Relaxed crystal structures

TlMg2AlTe4 (I-42m), relaxed in r2SCAN+rVV10:
{"group": "I-42m", "cell": {"a": 7.43, "c": 9.41}, "sites": [["Tl", "2a", 0, 0, 0], ["Al", "2b", 0, 0, 0.5], ["Mg", "4d", 0, 0.5, 0.25], ["Te", "8i", 0.2912, 0.2912, 0.1478]]}

Ca2AgGaTe4 (I-42m), relaxed in r2SCAN+rVV10:
{"group": "I-42m", "cell": {"a": 6.577, "c": 13.549}, "sites": [["Ag", "2a", 0, 0, 0], ["Ga", "2b", 0, 0, 0.5], ["Ca", "4d", 0, 0.5, 0.25], ["Te", "8i", 0.264, 0.264, 0.1073]]}
